Relaxed surfaces of Al3Y (Pm-3m)

Miller indices refer to the conventional cell with roughly a = 4.2 Å. A slab's termination, or an adsorbate's site, needn't be the most stable one. Unless it was free, the lattice is the bulk crystal's, which may come from another functional.

A (111) slab (12 Al and 4 Y atoms), relaxed in RPBE:
16
Lattice="6.0678 0 0 3.0339 5.2549 0 0 0 22.7315" pbc="T T F"
Y 0 0 7.575
Al 3.034 0.072 7.572
Al 1.58 2.591 7.572
Al 4.488 2.591 7.572
Al 1.543 0.891 10.059
Al 4.524 0.891 10.059
Al 3.034 3.473 10.059
Y 6.068 3.503 10.16
Y 3.034 1.752 12.572
Al 6.068 1.782 12.673
Al 4.577 4.364 12.673
Al 7.558 4.364 12.673
Y 0 0 15.156
Al 4.614 2.664 15.159
Al 7.522 2.664 15.159
Al 6.068 5.182 15.159

A (111) slab with O added as an adsorbate (12 Al, 1 O and 4 Y atoms), relaxed in RPBE with the first 8 atoms held:
17
Lattice="6.0678 0 0 3.0339 5.2549 0 0 0 22.7315" pbc="T T F"
Y 0 0 6.325
Al 3.034 0.072 6.322
Al 1.58 2.591 6.322
Al 4.488 2.591 6.322
Al 1.543 0.891 8.809
Al 4.524 0.891 8.809
Al 3.034 3.473 8.809
Y 6.068 3.503 8.91
Y 3.034 1.742 11.315
Al 6.068 1.693 11.288
Al 4.552 4.347 11.421
Al 7.584 4.347 11.421
Al 6.068 5.145 13.702
Y 6.068 0.033 13.933
Al 4.595 2.688 14.004
Al 7.541 2.688 14.004
O 3.034 3.262 14.838

A (111) slab with O added as an adsorbate (12 Al, 1 O and 4 Y atoms), relaxed in RPBE with the first 8 atoms held:
17
Lattice="6.0678 0 0 3.0339 5.2549 0 0 0 22.7315" pbc="T T F"
Y 0 0 6.325
Al 3.034 0.072 6.322
Al 1.58 2.591 6.322
Al 4.488 2.591 6.322
Al 1.543 0.891 8.809
Al 4.524 0.891 8.809
Al 3.034 3.473 8.809
Y 6.068 3.503 8.91
Al 6.068 1.779 11.334
Al 4.542 4.37 11.346
Al 7.594 4.37 11.346
Y 3.034 1.751 11.378
Al 6.068 5.153 13.709
Y 6.068 0.072 13.891
Al 4.572 2.763 14.006
Al 7.563 2.763 14.006
O 6.068 2.048 14.855
